Relaxed structures from a DFT study of N on O's site in amorphous In-Ga oxide (In:Ga = 1:2)

They can include metastable forms and reference structures, such as a clean host or a free molecule. Learned potentials proposed many of the starting structures, and made any amorphous part.

A periodic cell (Ga48In24NO107, charge +1), relaxed in r2SCAN:
180
Lattice="13.0972 0 0 0 13.0972 0 0 0 13.0972" pbc="T T T"
O 9.203 1.372 0.005
O 0.99 5.902 0.092
O 3.149 9.122 0.317
Ga 10.217 11.131 0.339
O 8.33 10.826 0.461
Ga 12.944 1.755 0.609
O 0.624 10.444 0.661
O 11.115 12.714 0.671
Ga 2.612 3.219 0.794
In 4.518 0.138 0.879
O 3.805 5.951 0.894
O 5.764 11.563 0.95
Ga 8.472 6.071 0.964
O 6.753 5.71 1.142
O 12.52 7.924 1.129
O 6.245 1.494 1.304
Ga 11.123 4.188 1.301
O 3.121 1.563 1.442
O 0.659 0.388 1.455
O 11.494 2.418 1.574
Ga 0.23 6.419 1.74
O 9.076 7.781 1.653
O 9.388 4.644 1.758
In 9.999 0.961 1.923
Ga 7.057 10.826 2.034
In 1.836 9.196 2.097
In 12.745 11.765 2.086
O 10.911 10.685 2.281
O 12.483 4.914 2.397
In 10.992 8.568 2.393
O 6.781 9.034 2.414
O 3.259 12.19 2.39
O 2.523 4.063 2.454
O 1.756 7.094 2.528
Ga 3.151 5.843 2.564
Ga 2.07 0.486 2.652
Ga 6.738 2.071 2.931
O 3.587 9.422 3.217
O 8.255 11.823 3.234
O 8.502 1.524 3.284
Ga 8.195 8.2 3.334
O 6.774 3.817 3.43
Ga 8.463 4.625 3.437
O 0.624 10.254 3.421
O 11.018 -0.001 3.534
O 11.851 7.241 3.71
Ga 3.956 11.143 3.719
O 4.473 6.295 3.752
O 8.421 6.379 3.843
In 5.197 8.275 3.754
O 5.773 11.164 3.767
Ga 10.039 11.38 3.842
O 0.556 12.823 3.905
O 9.593 9.32 4.043
O 5.857 0.94 4.133
O 0.301 2.651 4.119
Ga 2.251 3.182 4.147
Ga 12.935 4.448 4.136
O 2.627 1.322 4.201
Ga 6.896 12.421 4.41
Ga 12.422 1.054 4.602
O 9.607 3.855 4.585
O 1.579 4.896 4.73
Ga 9.17 2.081 4.915
O 4.01 3.26 4.879
In 5.432 4.746 4.896
O 7.015 8.078 4.862
Ga 1.096 11.324 4.856
Ga 4.259 1.424 5.02
O 2.936 11.538 5.246
O 10.953 1.972 5.403
Ga 11.287 6.793 5.351
O 11.933 5.042 5.555
O 10.613 11.342 5.656
Ga 7.97 6.618 5.751
O 4.864 9.09 5.781
O 7.175 4.99 5.971
O 2.104 7.984 6.039
O 9.674 7.164 6.17
In 9.974 9.35 6.218
O 7.224 12.613 6.154
O 8.013 2.052 6.305
Ga 10.864 3.669 6.25
In 2.459 5.9 6.311
O 12.84 0.419 6.386
O 0.522 10.594 6.419
O 4.476 5.739 6.493
O 11.99 8.101 6.542
Ga 6.563 9.076 6.494
O 8.042 10.165 6.475
O 4.495 0.406 6.559
Ga 0.557 8.782 6.599
Ga 6.436 1.058 6.912
Ga 11.316 12.52 6.931
O 5.747 2.791 6.979
Ga 3.55 8.78 6.967
Ga 3.361 12.073 7.033
O 2.195 2.435 7.178
Ga 7.588 3.667 7.329
O 9.473 4.296 7.297
O 7.16 7.509 7.334
Ga 1.026 1.136 7.605
O 10.307 0.74 7.749
Ga 7.447 11.488 7.698
O 11.972 3.177 7.79
O 3.43 10.39 7.924
O 1.873 12.627 7.948
O 1.464 5.319 8.038
In 3.997 2.836 8.056
O 6.202 10.161 8.231
In 5.545 6.219 8.295
O 10.02 9.179 8.3
O 11.703 5.828 8.419
O 3.679 7.573 8.361
O 6.6 0.065 8.499
O 0.73 8.852 8.5
O 11.8 11.629 8.474
Ga 12.979 4.526 8.58
O 7.248 5.021 8.728
Ga 9.895 5.322 8.713
In 0.646 11.034 8.668
Ga 11.45 1.698 8.852
O 7.821 2.605 8.975
In 11.656 7.854 9.002
O 4.236 4.669 9.071
In 8.211 8.283 9.108
O 8.69 11.743 9.079
In 8.675 0.78 9.182
O 0.111 1.273 9.262
Ga 4.834 10.582 9.416
O 4.101 12.349 9.542
Ga 2.618 5.237 9.563
O 9.703 6.914 9.653
O 4.734 1.928 9.767
O 6.481 7.426 9.795
In 2.306 8.357 9.802
In 10.41 10.705 9.793
Ga 5.643 0.242 10.199
Ga 7.735 3.982 10.19
O 10.337 1.469 10.308
O 1.831 3.711 10.319
N 0.325 3.965 10.419
O 9.589 4.446 10.371
O 11.927 9.435 10.362
O 1.914 6.481 10.635
O 4.146 9.273 10.624
O 1.47 11.225 10.598
O 8.639 9.555 10.794
Ga 2.743 12.531 10.79
O 5.888 11.305 10.934
O 7.445 0.452 10.996
Ga 0.619 2.062 10.959
O 2.288 1.178 11.17
O 11.971 6.716 11.156
Ga 5.489 7.937 11.152
Ga 3.887 2.192 11.364
Ga 10.263 5.873 11.405
In 7.889 11.474 11.354
O 4.509 6.479 11.546
O 10.021 11.943 11.576
O 1.326 8.716 11.678
O 6.859 3.721 11.787
Ga 13.046 5.243 11.843
Ga 10.591 0.657 11.976
O 5.053 0.869 12.044
O 12.39 1.243 12.019
In 12.367 8.599 12.225
O 8.921 6.643 12.369
Ga 1.858 10.383 12.391
O 3.248 11.726 12.444
O 6.35 8.794 12.518
In 7.188 1.798 12.583
O 3.893 3.554 12.572
In 2.702 7.06 12.612
O 11.364 4.8 12.695
In 4.861 10.29 12.679
In 8.508 8.712 12.765
In 5.405 5.089 12.868
O 0.994 3.01 13.022
O 10.585 9.385 13.026

A periodic cell (Ga48In24NO107, charge +1), relaxed in HSE06:
180
Lattice="13.0972 0 0 0 13.0972 0 0 0 13.0972" pbc="T T T"
O 9.21 1.365 0.005
O 0.981 3.063 0.004
O 0.991 5.909 0.076
O 3.154 9.094 0.291
Ga 10.223 11.123 0.321
O 8.336 10.823 0.452
Ga 12.952 1.773 0.623
O 0.669 10.445 0.702
O 11.108 12.703 0.664
Ga 2.62 3.234 0.824
In 4.533 0.151 0.893
O 3.79 5.928 0.877
Ga 8.483 6.087 0.966
O 5.754 11.557 0.951
O 6.774 5.688 1.105
O 12.437 7.868 1.092
O 6.26 1.496 1.298
Ga 11.128 4.185 1.341
O 3.119 1.564 1.438
O 0.648 0.397 1.473
O 11.498 2.415 1.598
Ga 0.238 6.427 1.714
O 9.075 7.8 1.652
O 9.401 4.672 1.775
In 10.013 0.958 1.918
Ga 7.058 10.837 2.031
In 1.874 9.214 2.092
In 12.764 11.757 2.081
O 10.933 10.679 2.277
O 12.475 4.953 2.425
In 10.993 8.567 2.402
O 6.777 9.051 2.428
O 3.276 12.217 2.396
O 2.546 4.082 2.483
O 1.76 7.114 2.496
Ga 3.16 5.865 2.552
Ga 2.072 0.498 2.655
Ga 6.754 2.077 2.925
O 3.617 9.436 3.196
O 8.253 11.831 3.236
O 8.522 1.549 3.267
Ga 8.189 8.213 3.33
O 6.773 3.821 3.426
Ga 8.454 4.636 3.437
O 0.656 10.269 3.404
O 11.01 0.001 3.535
O 4.499 6.315 3.716
Ga 3.964 11.155 3.709
O 8.389 6.39 3.83
O 11.877 7.323 3.763
In 5.207 8.289 3.766
O 5.775 11.187 3.768
Ga 10.043 11.383 3.826
O 0.557 12.836 3.913
O 9.58 9.337 4.028
O 5.872 0.95 4.123
O 0.309 2.664 4.136
O 2.647 1.346 4.192
Ga 2.265 3.199 4.165
Ga 12.95 4.459 4.151
Ga 6.9 12.426 4.421
Ga 12.417 1.063 4.602
O 9.59 3.874 4.593
O 1.584 4.9 4.764
Ga 1.095 11.325 4.845
Ga 9.168 2.101 4.909
O 4.025 3.273 4.893
In 5.425 4.773 4.88
O 7.019 8.092 4.865
Ga 4.279 1.439 5.012
O 2.933 11.53 5.228
O 10.95 1.998 5.394
Ga 11.312 6.818 5.378
O 11.921 5.054 5.548
O 10.603 11.327 5.648
Ga 7.967 6.628 5.742
O 4.864 9.082 5.784
O 7.157 5.007 5.968
O 9.676 7.201 6.131
O 2.099 7.989 6.061
In 9.905 9.368 6.198
O 7.22 12.629 6.165
O 7.995 2.07 6.283
Ga 10.86 3.685 6.25
In 2.456 5.915 6.336
O 12.812 0.424 6.39
O 0.492 10.599 6.393
O 4.5 0.399 6.535
O 4.471 5.785 6.46
Ga 6.554 9.08 6.503
O 8.005 10.195 6.453
O 12.026 8.049 6.644
Ga 0.567 8.801 6.631
Ga 6.437 1.063 6.927
Ga 11.312 12.487 6.931
O 5.738 2.779 7.007
Ga 3.552 8.786 6.975
Ga 3.369 12.07 6.998
O 2.195 2.431 7.222
Ga 7.579 3.67 7.318
O 9.466 4.308 7.295
O 7.167 7.516 7.329
Ga 1.026 1.121 7.583
O 10.287 0.702 7.737
Ga 7.436 11.497 7.706
O 11.957 3.173 7.806
O 3.471 10.413 7.903
O 1.877 12.618 7.905
O 1.462 5.316 8.048
In 3.997 2.834 8.081
O 6.204 10.169 8.237
In 5.545 6.223 8.269
O 9.965 9.18 8.269
O 3.684 7.585 8.365
O 6.591 0.068 8.514
O 11.708 5.778 8.465
O 0.804 8.937 8.507
O 11.796 11.6 8.477
Ga 13 4.494 8.608
O 7.215 4.996 8.725
Ga 9.904 5.276 8.739
In 0.656 11.067 8.665
Ga 11.429 1.67 8.814
In 11.591 7.823 8.922
O 7.845 2.596 8.962
O 4.232 4.691 9.022
In 8.205 8.255 9.115
O 8.684 11.743 9.084
In 8.669 0.768 9.2
O 0.086 1.23 9.23
Ga 4.837 10.596 9.418
Ga 2.634 5.264 9.556
O 9.696 6.891 9.623
O 4.09 12.351 9.578
O 4.71 1.933 9.791
O 6.465 7.428 9.774
In 2.317 8.381 9.811
In 10.399 10.674 9.783
Ga 5.627 0.247 10.218
Ga 7.709 3.962 10.179
O 10.349 1.442 10.295
O 1.896 3.744 10.344
O 11.861 9.329 10.319
N 0.421 3.906 10.433
O 9.56 4.434 10.39
O 1.965 6.517 10.63
O 4.152 9.278 10.617
O 1.441 11.254 10.608
O 8.63 9.549 10.781
Ga 2.741 12.526 10.826
Ga 0.577 1.996 10.91
O 5.893 11.305 10.94
O 7.432 0.449 11.01
Ga 5.495 7.939 11.145
O 2.254 1.177 11.178
O 11.977 6.617 11.176
In 7.889 11.465 11.338
Ga 3.854 2.191 11.381
Ga 10.277 5.823 11.431
O 4.536 6.48 11.566
O 10.02 11.933 11.558
O 1.289 8.725 11.674
O 6.851 3.695 11.779
Ga 13.046 5.14 11.888
Ga 10.588 0.645 11.975
O 12.384 1.256 12.036
O 5.018 0.859 12.051
In 12.334 8.507 12.177
O 8.967 6.653 12.382
Ga 1.838 10.37 12.389
O 3.237 11.693 12.45
O 6.363 8.805 12.498
In 7.202 1.795 12.587
O 3.902 3.54 12.599
In 2.71 7.052 12.601
O 11.364 4.718 12.711
In 4.863 10.287 12.677
In 8.526 8.718 12.751
In 5.402 5.079 12.869
O 10.594 9.394 12.98

A periodic cell (Ga48In24NO107, net moment 1 μB), relaxed in r2SCAN:
180
Lattice="13.0972 0 0 0 13.0972 0 0 0 13.0972" pbc="T T T"
O 10.578 9.373 0.054
O 0.775 6.086 0.199
O 3.116 8.995 0.33
Ga 10.224 11.173 0.333
O 8.334 10.842 0.468
Ga 13.062 1.895 0.555
O 0.632 10.493 0.553
O 11.174 12.744 0.644
In 4.497 0.182 0.842
Ga 2.736 3.406 0.872
O 3.513 5.485 0.884
Ga 8.406 6.051 0.984
O 5.734 11.561 0.969
O 6.674 5.723 1.154
O 6.271 1.458 1.296
O 12.694 8.176 1.276
Ga 11.1 4.205 1.392
O 0.686 0.505 1.47
O 3.184 1.667 1.49
O 11.542 2.443 1.543
O 9.031 7.762 1.65
O 9.334 4.627 1.78
In 10.038 1.012 1.894
Ga 0.07 6.528 1.964
Ga 7.041 10.849 2.047
In 12.822 11.815 2.007
In 1.769 9.155 2.066
In 10.931 8.689 2.316
O 10.933 10.804 2.303
O 6.766 9.053 2.415
O 3.238 12.246 2.358
O 12.517 4.855 2.46
Ga 2.11 0.599 2.646
Ga 3.055 5.77 2.649
O 1.726 7.063 2.631
O 2.459 3.998 2.675
Ga 6.74 2.05 2.924
O 3.556 9.441 3.173
O 8.521 1.574 3.251
Ga 8.171 8.203 3.337
O 8.232 11.83 3.257
O 6.73 3.802 3.412
Ga 8.413 4.6 3.449
O 0.629 10.289 3.373
O 11.739 7.145 3.462
O 10.93 0.097 3.591
O 4.521 6.306 3.607
Ga 3.919 11.168 3.664
O 8.327 6.362 3.817
In 5.164 8.306 3.757
O 5.739 11.159 3.78
Ga 10.039 11.456 3.853
O 0.504 12.829 3.887
O 9.588 9.321 4
O 5.874 0.928 4.14
O 0.316 2.618 4.237
Ga 12.991 4.406 4.2
O 2.649 1.282 4.273
Ga 2.254 3.141 4.375
Ga 6.868 12.403 4.435
Ga 12.389 1.052 4.621
O 9.578 3.863 4.592
In 5.404 4.791 4.841
Ga 1.078 11.339 4.834
Ga 9.188 2.066 4.906
O 1.578 4.863 4.941
O 6.994 8.09 4.865
O 4.057 3.244 4.973
Ga 4.295 1.407 5.062
Ga 11.242 6.793 5.176
O 2.921 11.533 5.216
O 10.954 2.018 5.448
O 11.897 5.08 5.515
Ga 7.948 6.603 5.739
O 10.612 11.345 5.659
O 4.852 9.101 5.788
O 7.129 4.983 5.972
O 2.063 7.945 6.047
O 9.665 7.16 6.069
Ga 10.821 3.729 6.248
O 11.956 8.211 6.165
In 10.011 9.331 6.209
O 7.26 12.585 6.168
O 8.018 2.042 6.291
O 12.834 0.393 6.38
O 4.51 5.915 6.383
O 0.574 10.571 6.419
In 2.478 5.888 6.527
Ga 6.558 9.063 6.499
O 8.069 10.118 6.529
O 4.55 0.333 6.558
Ga 0.508 8.749 6.567
Ga 6.465 1.028 6.947
Ga 3.507 8.772 6.936
O 2.26 2.358 7.021
O 5.759 2.741 7.05
Ga 3.367 12.042 7.003
Ga 11.332 12.494 6.952
Ga 7.564 3.65 7.326
O 9.424 4.374 7.276
O 7.181 7.498 7.338
Ga 1.051 1.125 7.549
Ga 7.452 11.462 7.719
O 10.329 0.708 7.772
O 11.885 3.253 7.822
O 3.396 10.366 7.909
O 1.895 12.624 7.928
In 3.97 2.768 8.108
O 1.431 5.2 8.18
In 5.554 6.208 8.246
O 6.193 10.13 8.239
O 3.593 7.528 8.309
O 10.084 9.144 8.319
O 11.66 5.936 8.38
O 6.635 0.015 8.519
O 0.618 8.736 8.489
O 11.854 11.585 8.47
In 0.713 10.98 8.625
Ga 12.866 4.583 8.673
O 7.234 4.995 8.744
Ga 9.86 5.369 8.708
Ga 11.463 1.723 8.844
O 4.195 4.72 8.9
O 7.889 2.587 8.967
In 8.184 8.311 9.12
O 8.713 11.704 9.094
In 8.7 0.747 9.211
O 0.147 1.341 9.189
In 11.637 7.861 9.204
Ga 4.809 10.517 9.434
O 4.105 12.286 9.556
Ga 2.586 4.931 9.701
O 9.636 6.921 9.703
O 4.8 1.853 9.752
O 6.426 7.434 9.776
In 2.25 8.147 9.79
In 10.447 10.721 9.8
Ga 5.635 0.191 10.222
O 2.377 3.176 10.182
Ga 7.77 3.953 10.187
O 10.374 1.441 10.309
O 9.618 4.45 10.359
N 13.055 4.001 10.515
O 11.928 9.483 10.493
O 1.509 11.121 10.549
O 4.106 9.191 10.609
O 1.927 6.256 10.728
Ga 0.764 2.183 10.834
O 8.662 9.536 10.825
Ga 2.746 12.455 10.809
O 5.901 11.23 10.942
O 7.456 0.41 11.001
O 11.898 6.764 11.227
Ga 5.455 7.895 11.172
O 2.229 1.007 11.345
Ga 3.756 2.179 11.251
Ga 10.201 5.875 11.444
In 7.901 11.454 11.364
O 1.329 8.607 11.632
O 10.052 11.945 11.59
O 4.5 6.468 11.708
O 6.943 3.708 11.804
Ga 10.692 0.694 11.99
O 5.03 0.828 12.012
O 12.472 1.383 11.983
Ga 12.959 5.238 11.976
In 12.401 8.618 12.329
Ga 1.885 10.281 12.32
O 8.831 6.626 12.382
O 3.262 11.604 12.435
O 6.338 8.761 12.528
In 7.179 1.764 12.566
O 4.035 3.409 12.584
In 2.632 6.942 12.689
In 4.869 10.248 12.711
O 11.265 4.879 12.803
In 8.482 8.704 12.795
In 5.399 4.974 12.886
O 9.23 1.367 13.079
O 1.097 3.216 13.085

A periodic cell (Ga48In24NO107, net moment 1 μB), relaxed in HSE06:
180
Lattice="13.0972 0 0 0 13.0972 0 0 0 13.0972" pbc="T T T"
O 10.564 9.399 0.039
O 0.839 6.022 0.182
O 3.113 9.024 0.312
Ga 10.195 11.179 0.323
O 0.605 10.435 0.53
O 8.315 10.845 0.462
Ga 13.014 1.81 0.557
O 11.141 12.731 0.661
In 4.507 0.151 0.853
Ga 2.692 3.245 0.865
O 3.667 5.768 0.881
Ga 8.427 6.072 0.991
O 5.723 11.539 0.977
O 6.715 5.677 1.138
O 12.617 8.094 1.22
O 6.268 1.45 1.309
Ga 11.107 4.204 1.368
O 0.66 0.44 1.481
O 3.156 1.571 1.509
O 11.52 2.435 1.525
O 9.031 7.784 1.655
O 9.361 4.655 1.79
In 10.03 1.006 1.904
Ga 0.099 6.505 1.916
In 12.814 11.758 1.993
In 1.829 9.142 2.063
Ga 7.034 10.846 2.063
In 10.93 8.666 2.32
O 10.948 10.778 2.324
O 12.508 4.864 2.448
O 6.77 9.055 2.442
O 3.234 12.193 2.365
O 2.524 4.033 2.563
Ga 3.105 5.82 2.592
O 1.724 7.072 2.616
Ga 2.08 0.509 2.675
Ga 6.739 2.054 2.932
O 3.594 9.41 3.181
O 8.524 1.581 3.257
O 0.676 10.279 3.337
O 8.236 11.829 3.265
O 6.738 3.801 3.424
Ga 8.413 4.611 3.443
Ga 8.182 8.212 3.351
O 11.753 7.163 3.486
O 10.927 0.097 3.6
O 4.515 6.303 3.659
Ga 3.936 11.138 3.672
O 8.304 6.368 3.815
In 5.19 8.28 3.776
O 5.75 11.18 3.775
Ga 10.046 11.448 3.861
O 0.506 12.803 3.9
O 9.593 9.326 4.011
O 5.877 0.942 4.157
O 2.651 1.294 4.246
O 0.318 2.611 4.165
Ga 2.273 3.151 4.247
Ga 12.97 4.392 4.185
Ga 6.874 12.42 4.437
Ga 12.393 1.052 4.62
O 9.56 3.878 4.606
Ga 1.087 11.306 4.823
Ga 9.186 2.083 4.91
O 4.049 3.248 4.909
O 1.58 4.837 4.872
In 5.403 4.781 4.859
O 7.01 8.101 4.881
Ga 4.282 1.419 5.075
Ga 11.255 6.803 5.185
O 2.923 11.511 5.206
O 10.958 2.042 5.436
O 11.899 5.075 5.509
Ga 7.95 6.607 5.744
O 10.616 11.343 5.669
O 4.863 9.072 5.799
O 7.12 4.993 5.977
O 9.667 7.172 6.051
O 2.062 7.911 6.096
O 11.96 8.199 6.208
In 10.009 9.332 6.216
O 7.263 12.586 6.17
O 8.016 2.052 6.294
Ga 10.811 3.74 6.255
O 12.83 0.421 6.391
O 4.481 5.864 6.413
O 0.581 10.552 6.407
O 4.548 0.307 6.535
In 2.458 5.84 6.475
Ga 6.567 9.065 6.517
Ga 0.513 8.739 6.592
O 8.076 10.118 6.557
Ga 6.465 1.026 6.94
Ga 3.521 8.756 6.949
O 5.74 2.725 7.029
Ga 3.358 12.032 6.988
Ga 11.338 12.501 6.954
O 2.303 2.324 7.083
Ga 7.557 3.658 7.327
O 9.419 4.397 7.284
O 7.186 7.498 7.344
Ga 1.062 1.119 7.578
Ga 7.45 11.473 7.725
O 10.338 0.706 7.787
O 11.856 3.27 7.845
O 3.411 10.367 7.899
O 1.882 12.599 7.916
In 3.995 2.78 8.14
O 1.442 5.168 8.151
O 6.184 10.157 8.232
In 5.537 6.213 8.263
O 3.638 7.554 8.342
O 10.082 9.144 8.325
O 11.676 5.94 8.416
O 6.635 0.032 8.522
O 0.632 8.759 8.506
O 11.856 11.583 8.468
In 0.706 10.982 8.634
Ga 12.879 4.578 8.673
O 7.187 4.978 8.745
Ga 9.885 5.354 8.727
Ga 11.466 1.726 8.857
O 4.197 4.717 8.921
O 7.888 2.597 8.961
In 8.199 8.301 9.121
O 8.71 11.725 9.098
In 8.692 0.763 9.21
O 0.152 1.377 9.205
In 11.626 7.868 9.213
Ga 4.808 10.537 9.431
O 4.106 12.299 9.576
Ga 2.585 4.942 9.695
O 9.643 6.918 9.698
O 4.8 1.875 9.788
O 6.438 7.458 9.76
In 2.264 8.165 9.78
In 10.438 10.731 9.789
Ga 5.629 0.212 10.235
Ga 7.74 3.954 10.186
O 10.355 1.453 10.306
O 2.375 3.215 10.255
O 9.584 4.469 10.375
N 13.055 4.02 10.526
O 11.91 9.493 10.483
O 4.113 9.212 10.611
O 1.51 11.132 10.551
O 1.912 6.283 10.688
O 8.65 9.547 10.816
Ga 2.747 12.463 10.823
Ga 0.767 2.204 10.886
O 5.904 11.24 10.947
O 7.443 0.423 11.008
O 11.885 6.798 11.236
Ga 5.457 7.902 11.151
O 2.239 1.017 11.342
Ga 3.753 2.208 11.282
In 7.899 11.466 11.341
Ga 10.19 5.893 11.449
O 4.504 6.451 11.611
O 1.331 8.61 11.618
O 10.036 11.954 11.582
O 6.906 3.695 11.796
Ga 12.942 5.304 11.945
Ga 10.654 0.697 11.984
O 5.019 0.847 12.038
O 12.441 1.343 11.975
In 12.397 8.678 12.324
Ga 1.893 10.277 12.317
O 8.845 6.66 12.394
O 3.262 11.603 12.437
O 6.33 8.756 12.52
In 7.166 1.772 12.579
In 2.646 6.969 12.637
O 4.002 3.441 12.652
In 4.876 10.252 12.694
O 11.269 4.898 12.79
In 8.477 8.725 12.788
In 5.383 5.026 12.89
O 9.21 1.359 13.093
O 1.082 3.088 13.07

A periodic cell (Ga48In24NO107, charge -1), relaxed in r2SCAN:
180
Lattice="13.0972 0 0 0 13.0972 0 0 0 13.0972" pbc="T T T"
O 1.007 3.358 0.1
O 10.609 9.351 0.056
O 0.732 6.137 0.155
O 3.122 8.986 0.325
Ga 10.264 11.161 0.327
Ga 13.055 1.894 0.532
O 8.367 10.843 0.473
O 0.7 10.539 0.605
O 11.207 12.748 0.639
In 4.484 0.19 0.849
Ga 2.734 3.467 0.903
O 3.451 5.414 0.901
O 5.75 11.572 0.938
Ga 8.423 6.043 1.007
O 6.7 5.673 1.176
O 6.264 1.466 1.306
O 12.723 8.205 1.28
O 0.701 0.542 1.471
O 3.166 1.711 1.461
Ga 11.12 4.192 1.462
O 11.555 2.424 1.572
O 9.029 7.765 1.659
O 9.355 4.624 1.813
In 10.046 0.997 1.898
Ga 0.071 6.537 1.954
Ga 7.046 10.859 2.031
In 12.847 11.837 2.016
In 1.761 9.172 2.059
In 10.939 8.704 2.301
O 10.945 10.818 2.294
O 6.766 9.069 2.422
O 3.246 12.295 2.361
O 12.55 4.858 2.498
O 1.721 7.074 2.633
Ga 2.119 0.653 2.659
O 2.445 3.999 2.748
Ga 3.026 5.768 2.678
Ga 6.743 2.056 2.934
O 8.53 1.589 3.247
O 3.549 9.47 3.16
Ga 8.169 8.21 3.341
O 8.236 11.843 3.251
O 6.716 3.808 3.405
O 11.718 7.144 3.435
O 0.613 10.295 3.388
Ga 8.397 4.598 3.461
O 4.556 6.335 3.498
O 10.931 0.094 3.601
Ga 3.913 11.195 3.659
O 5.736 11.197 3.739
O 8.303 6.362 3.812
In 5.155 8.331 3.757
Ga 10.035 11.44 3.851
O 0.524 12.853 3.883
O 9.588 9.338 3.989
O 5.887 0.947 4.16
O 2.702 1.313 4.275
O 0.324 2.625 4.286
Ga 13.039 4.426 4.255
Ga 6.869 12.413 4.433
Ga 2.263 3.152 4.482
Ga 12.376 1.067 4.618
O 9.548 3.868 4.619
In 5.395 4.87 4.801
Ga 1.062 11.343 4.842
Ga 9.183 2.063 4.918
O 6.986 8.087 4.862
O 4.087 3.298 5.01
O 1.607 4.871 5.037
Ga 4.329 1.462 5.112
Ga 11.246 6.8 5.162
O 2.908 11.539 5.204
O 10.947 2.039 5.46
O 11.868 5.084 5.51
Ga 7.938 6.591 5.746
O 10.614 11.333 5.654
O 4.87 9.21 5.756
O 7.108 4.97 5.957
O 9.658 7.171 6.034
O 2.084 7.911 6.08
O 11.971 8.216 6.136
In 10.028 9.321 6.213
O 7.272 12.561 6.167
O 7.993 2.029 6.285
Ga 10.773 3.762 6.268
O 4.571 6.156 6.253
O 12.819 0.366 6.353
O 0.581 10.55 6.422
O 4.572 0.3 6.546
Ga 6.561 9.054 6.489
O 8.08 10.099 6.529
Ga 0.53 8.716 6.586
In 2.578 5.823 6.698
O 2.281 2.313 6.925
Ga 3.531 8.781 6.887
Ga 6.462 0.993 6.963
Ga 3.372 12.035 6.984
Ga 11.328 12.472 6.953
O 5.727 2.689 7.064
Ga 7.502 3.631 7.319
O 9.342 4.41 7.278
O 7.173 7.486 7.333
Ga 1.059 1.106 7.477
Ga 7.475 11.44 7.724
O 10.314 0.686 7.756
O 11.792 3.275 7.859
O 3.435 10.378 7.896
O 1.896 12.614 7.904
In 3.941 2.755 8.16
O 1.211 5.317 8.163
In 5.472 6.228 8.226
O 3.673 7.615 8.306
O 10.082 9.151 8.319
O 6.231 10.097 8.271
O 11.547 5.941 8.37
O 3.815 4.845 8.505
O 0.635 8.746 8.502
O 11.864 11.584 8.475
O 6.654 13.072 8.524
In 0.722 10.965 8.625
Ga 9.774 5.389 8.722
Ga 11.442 1.716 8.82
Ga 12.723 4.602 8.793
O 7.034 4.902 8.759
O 7.925 2.576 8.954
O 0.138 1.318 9.11
In 8.137 8.35 9.106
O 8.734 11.688 9.098
In 8.703 0.726 9.217
In 11.567 7.833 9.248
Ga 4.806 10.52 9.424
O 4.093 12.3 9.575
Ga 2.242 4.794 9.684
O 9.525 6.928 9.689
O 4.957 1.867 9.767
O 6.405 7.409 9.77
In 2.277 8.132 9.771
In 10.468 10.711 9.809
O 2.584 2.995 9.935
Ga 5.663 0.159 10.235
Ga 7.714 3.92 10.184
O 10.387 1.41 10.302
O 9.554 4.447 10.368
N 0.24 4.039 10.488
O 11.933 9.467 10.511
O 4.132 9.208 10.634
O 1.49 11.152 10.56
Ga 0.798 2.182 10.682
O 2.165 6.285 10.706
O 8.677 9.536 10.826
Ga 2.737 12.472 10.833
O 5.915 11.258 10.923
O 7.484 0.393 11.018
Ga 3.818 2.156 11.223
O 11.834 6.739 11.181
Ga 5.49 7.904 11.19
O 2.221 1.036 11.372
In 7.913 11.437 11.394
Ga 10.254 5.79 11.487
O 1.329 8.608 11.618
O 10.077 11.937 11.598
O 6.923 3.673 11.821
O 4.594 6.513 11.861
Ga 10.721 0.687 11.987
O 5.038 0.814 12.029
O 12.496 1.41 11.951
Ga 0.003 4.855 12.15
In 12.402 8.465 12.299
Ga 1.868 10.276 12.312
O 8.895 6.59 12.415
O 3.256 11.607 12.441
O 3.974 3.432 12.531
O 6.394 8.815 12.508
In 7.196 1.738 12.582
In 2.645 6.933 12.679
In 4.862 10.248 12.698
O 11.316 4.791 12.84
In 8.529 8.681 12.782
In 5.404 4.931 12.924
O 9.249 1.356 13.083
